Relaxed surfaces of ScInCo2 (Fm-3m)

Miller indices refer to the conventional cell with roughly a = 6.2 Å. A slab's termination, or an adsorbate's site, needn't be the most stable one. Unless it was free, the lattice is the bulk crystal's, which may come from another functional.

A (311) slab (24 Co, 12 In and 12 Sc atoms, net moment 1.8 μB), relaxed in r2SCAN:
48
Lattice="7.62 0 0 -2.378 8.5078 0 0 0 26.3084" pbc="T T F"
In 6.394 2.005 7.507
Co 5.062 6.22 7.961
Co 3.979 1.23 8.134
Sc 1.22 0.421 8.47
Sc -0.059 4.746 8.468
Co 5.092 3.825 8.841
Co 3.898 8.198 8.839
In 2.521 3.17 9.341
In 1.344 7.388 9.358
Co -0.005 2.412 9.805
Co -1.204 6.668 9.794
Sc 3.819 5.857 10.327
Sc 5.027 1.621 10.401
Co 2.434 0.845 10.75
Co 1.225 5.099 10.724
In 7.508 0.077 11.267
In 6.3 4.326 11.252
Co 3.744 3.563 11.738
Co 2.567 7.801 11.738
Sc 1.194 2.787 12.206
Sc 0.007 7.045 12.206
Co 6.264 2.026 12.707
Co 5.055 6.272 12.66
In 2.495 5.505 13.145
In 3.693 1.246 13.164
Co 1.133 0.479 13.648
Co -0.076 4.725 13.601
Sc 4.994 3.964 14.103
Sc 3.803 8.214 14.103
Co 2.444 3.188 14.57
Co 1.243 7.458 14.57
In -1.32 6.674 15.042
In -0.112 2.425 15.056
Co 4.963 1.652 15.585
Co 3.754 5.907 15.559
Sc 1.161 5.13 15.908
Sc 2.369 0.895 15.982
Co 7.392 0.083 16.515
Co 6.193 4.339 16.503
In 3.667 3.581 16.967
In 2.466 7.871 16.95
Co 1.096 2.927 17.467
Co -0.088 7.06 17.47
Sc 6.247 2.005 17.841
Sc 4.968 6.33 17.838
Co 2.209 5.521 18.174
Co 1.126 0.531 18.347
In -0.206 4.746 18.802

A (311) slab (24 Co, 12 In and 12 Sc atoms), relaxed in r2SCAN with the first 20 atoms held:
48
Lattice="7.62 0 0 -2.378 8.5078 0 0 0 25.8331" pbc="T T F"
Co 1.25 2.751 10.777
Co 0.061 7.005 10.777
In 6.31 1.981 11.253
In 5.121 6.235 11.253
Co 3.749 1.211 11.728
Co 2.56 5.465 11.728
Sc 1.189 0.441 12.204
Sc 0 4.695 12.204
Co 5.06 3.925 12.679
Co 3.871 8.179 12.679
In 2.499 3.155 13.154
In 1.311 7.409 13.154
Co -0.061 2.385 13.63
Co -1.25 6.639 13.63
Sc 4.999 1.615 14.105
Sc 3.81 5.869 14.105
Co 2.439 0.845 14.58
Co 1.25 5.099 14.58
In 7.498 0.075 15.056
In 6.31 4.329 15.056
In 5.185 3.929 7.53
In 3.996 8.183 7.53
Co 2.796 3.096 8.09
Co 1.607 7.35 8.09
Sc 0.012 2.37 8.474
Sc -1.177 6.624 8.474
Co 5.035 1.559 8.783
Co 3.846 5.813 8.783
In 2.521 0.776 9.355
In 1.332 5.03 9.355
Co -0.018 0.065 9.816
Co -1.207 4.319 9.816
Sc 3.832 3.539 10.372
Sc 2.643 7.793 10.372
Co 3.774 3.557 15.559
Co 2.585 7.811 15.559
Sc 1.189 2.806 15.979
Sc 0 7.06 15.979
Co 6.178 1.984 16.545
Co 4.989 6.238 16.545
In 3.647 1.227 16.957
In 2.458 5.481 16.957
Co 1.03 0.542 17.456
Co -0.158 4.796 17.456
Sc 4.994 3.943 17.824
Sc 3.805 8.197 17.824
Co -0.066 2.419 18.36
Co -1.255 6.673 18.36

A (110) slab (12 Co, 6 In and 6 Sc atoms), relaxed in r2SCAN:
24
Lattice="4.469 0 0 0 6.1719 0 0 0 26.0726" pbc="T T F"
In 2.235 6.171 7.425
Co 0 1.445 7.513
Sc 2.235 3.086 7.5
Co 0 4.727 7.512
Sc 0 0 9.711
Co 2.235 1.558 9.659
In 0 3.086 9.677
Co 2.235 4.614 9.66
In 2.235 0 11.924
Co 0 1.54 11.923
Sc 2.235 3.086 11.92
Co 0 4.632 11.923
Co 2.235 1.546 14.149
In 0 3.086 14.149
Co 2.235 4.626 14.149
Sc 0 0 14.153
In 2.235 0 16.395
Co 0 1.528 16.413
Sc 2.235 3.086 16.362
Co 0 4.644 16.413
Sc 0 0 18.573
Co 2.235 1.641 18.56
In 0 3.087 18.648
Co 2.235 4.531 18.561

A (210) slab (32 Co, 16 In and 16 Sc atoms, net moment 0.3 μB), relaxed in r2SCAN with the first 20 atoms held:
64
Lattice="7.62 0 0 2.378 11.5021 0 0 0 26.1513" pbc="T T F"
Sc 1.189 0.542 11.669
In 7.498 3.417 11.669
Sc 6.188 6.293 11.669
In 4.877 9.168 11.669
Co 6.249 1.111 12.372
Co 4.938 3.987 12.372
Co 3.628 6.863 12.372
Co 2.317 9.738 12.372
In 3.688 1.681 13.076
Sc 2.378 4.557 13.076
In 8.687 7.432 13.076
Sc 7.377 10.308 13.076
Co 1.128 2.251 13.779
Co 7.438 5.126 13.779
Co 6.127 8.002 13.779
Co 4.817 10.877 13.779
Sc 6.188 2.82 14.482
In 4.877 5.696 14.482
Sc 3.567 8.571 14.482
In 9.876 11.447 14.482
In 6.402 2.89 7.516
Sc 9.957 11.487 7.585
Co 3.49 8.674 7.942
Co 5.09 0.761 8.265
Co 3.961 3.254 8.28
Co 8.893 9.21 8.26
In 2.496 1.124 8.838
In 7.526 6.917 8.838
Sc 6.164 9.827 8.831
Sc 1.227 3.999 8.906
Co 7.61 1.71 9.541
Co 6.248 4.693 9.455
Co 5.004 7.397 9.522
Co 3.611 10.366 9.513
In 3.705 5.145 10.245
Sc 5.013 2.288 10.348
Sc 2.39 7.998 10.334
In 8.674 10.937 10.307
Co 2.421 2.87 10.942
Co 8.747 5.699 10.932
Co 7.423 8.623 10.927
Co 6.114 11.448 10.935
Co 4.975 0.509 15.214
Co 3.619 3.406 15.208
Co 2.332 6.261 15.222
Co 8.618 9.178 15.256
Sc 2.389 1.061 15.825
In 1.036 3.976 15.841
Sc 7.369 6.815 15.769
In 6.068 9.709 15.926
Co 6.089 4.501 16.605
Co 3.491 10.199 16.622
Co 7.371 1.683 16.651
Co 4.823 7.444 16.671
In 4.817 2.234 17.309
Sc 3.499 5.068 17.295
Sc 8.573 10.914 17.259
In 2.342 7.961 17.359
Co 2.156 2.653 17.88
Co 8.421 5.771 17.878
Co 7.377 8.209 17.888
Co 1.115 0.633 18.209
Sc 7.379 3.376 18.575
In 5.962 6.153 18.669

A (331) slab (32 Co, 16 In and 16 Sc atoms, net moment 3.3 μB), relaxed in r2SCAN:
64
Lattice="4.469 0 0 0 19.0474 0 0 0 26.4847" pbc="T T F"
Sc 2.235 2.543 7.617
Co 0 4.097 7.975
In 2.235 5.508 8.119
Co 2.235 13.643 8.082
In 0 15.091 8.143
Co 0 6.873 8.569
Co 2.235 16.421 8.595
Sc 2.235 8.444 8.942
Sc 0 18.014 8.922
Co 2.235 0.469 9.327
Co 0 10.025 9.296
In 0 1.956 9.622
In 2.235 11.465 9.633
Co 0 12.981 9.755
Co 2.235 3.45 9.951
Sc 0 4.943 10.405
Sc 2.235 14.518 10.456
Co 2.235 6.46 10.682
Co 0 16.028 10.709
In 0 7.945 11.057
In 2.235 17.479 11.1
Co 2.235 9.447 11.393
Co 0 18.971 11.402
Sc 2.235 1.439 11.803
Sc 0 10.945 11.782
Co 0 2.93 12.169
Co 2.235 12.435 12.178
In 2.235 4.429 12.532
In 0 13.956 12.505
Co 0 5.922 12.885
Co 2.235 15.441 12.922
Sc 2.235 7.421 13.224
Sc 0 16.956 13.261
Co 0 8.936 13.563
Co 2.235 18.455 13.6
In 0 0.9 13.952
In 2.235 10.421 13.979
Co 2.235 2.399 14.316
Co 0 11.942 14.306
Sc 0 3.891 14.682
Sc 2.235 13.432 14.703
Co 2.235 5.406 15.083
Co 0 14.93 15.092
In 0 6.898 15.384
In 2.235 16.432 15.428
Co 2.235 8.349 15.776
Co 0 17.917 15.803
Sc 0 9.859 16.029
Sc 2.235 0.387 16.08
Co 0 1.879 16.534
Co 2.235 11.396 16.73
In 2.235 3.373 16.862
In 0 12.912 16.852
Co 0 4.861 17.157
Co 2.235 14.352 17.189
Sc 0 15.932 17.542
Sc 2.235 6.362 17.563
Co 0 7.956 17.89
Co 2.235 17.504 17.915
In 2.235 9.286 18.341
Co 0 10.734 18.402
In 0 18.869 18.366
Co 2.235 1.232 18.51
Sc 0 2.786 18.868

A (111) slab (48 Co, 24 In and 24 Sc atoms, net moment 1.6 μB), relaxed in r2SCAN with the first 32 atoms held:
96
Lattice="7.62 0 0 0 17.8761 0 0 0 24.8543" pbc="T T F"
Sc 4.999 0 11.07
Sc 1.189 2.235 11.07
Sc 4.999 4.469 11.07
Sc 1.189 6.704 11.07
Sc 4.999 8.938 11.07
Sc 1.189 11.173 11.07
Sc 4.999 13.407 11.07
Sc 1.189 15.642 11.07
Co 2.439 0 11.975
Co 6.249 2.235 11.975
Co 2.439 4.469 11.975
Co 6.249 6.704 11.975
Co 2.439 8.938 11.975
Co 6.249 11.173 11.975
Co 2.439 13.407 11.975
Co 6.249 15.642 11.975
In 7.498 0 12.88
In 3.688 2.235 12.88
In 7.498 4.469 12.88
In 3.688 6.704 12.88
In 7.498 8.938 12.88
In 3.688 11.173 12.88
In 7.498 13.407 12.88
In 3.688 15.642 12.88
Co 4.938 0 13.785
Co 1.128 2.235 13.785
Co 4.938 4.469 13.785
Co 1.128 6.704 13.785
Co 4.938 8.938 13.785
Co 1.128 11.173 13.785
Co 4.938 13.407 13.785
Co 1.128 15.642 13.785
Sc 3.9 2.232 7.567
Sc 7.56 4.47 7.558
Sc 3.9 6.7 7.567
Sc 7.571 8.937 7.559
Sc 3.899 11.175 7.567
Sc 7.561 13.408 7.557
Sc 3.897 15.645 7.568
Sc 7.567 17.874 7.557
Co 1.272 2.234 8.445
Co 1.274 6.703 8.448
Co 1.274 11.173 8.447
Co 1.272 15.642 8.446
Co 5.078 0 8.493
Co 5.079 4.469 8.499
Co 5.08 8.938 8.495
Co 5.079 13.407 8.498
In 2.513 0 9.233
In 2.514 4.468 9.232
In 2.515 8.938 9.229
In 2.514 13.408 9.232
In 6.339 2.232 9.255
In 6.339 6.704 9.254
In 6.34 11.172 9.253
In 6.338 15.643 9.256
Co 7.575 0 10.125
Co 3.773 2.236 10.114
Co 7.578 4.47 10.113
Co 3.774 6.704 10.111
Co 7.578 8.938 10.118
Co 3.774 11.172 10.11
Co 7.578 13.406 10.114
Co 3.773 15.64 10.114
Sc 6.197 6.761 14.588
Sc 2.414 8.941 14.604
Sc 6.195 11.114 14.584
Sc 2.351 13.341 14.645
Sc 2.379 0.004 14.683
Sc 6.215 2.235 14.719
Sc 2.353 4.534 14.65
Sc 6.203 15.637 14.729
Co 3.704 2.426 15.637
Co 3.679 15.47 15.632
Co 7.422 17.873 15.553
Co 7.248 4.61 15.737
Co 3.69 6.734 15.727
Co 7.505 8.94 15.688
Co 3.687 11.149 15.726
Co 7.251 13.258 15.727
Co 4.66 4.58 16.025
Co 4.646 13.315 16.029
In 1.22 2.464 16.476
In 1.12 6.688 16.508
In 1.118 11.191 16.509
In 1.211 15.386 16.49
In 4.695 0.015 16.559
In 5.049 8.944 16.559
Co 6.043 6.27 17.081
Co 2.444 8.942 17.124
Co 6.045 11.619 17.072
Co 1.743 17.857 17.271
Co 6.984 1.055 17.619
Co 6.948 16.78 17.615
In 5.905 3.35 17.843
In 5.988 14.432 17.874
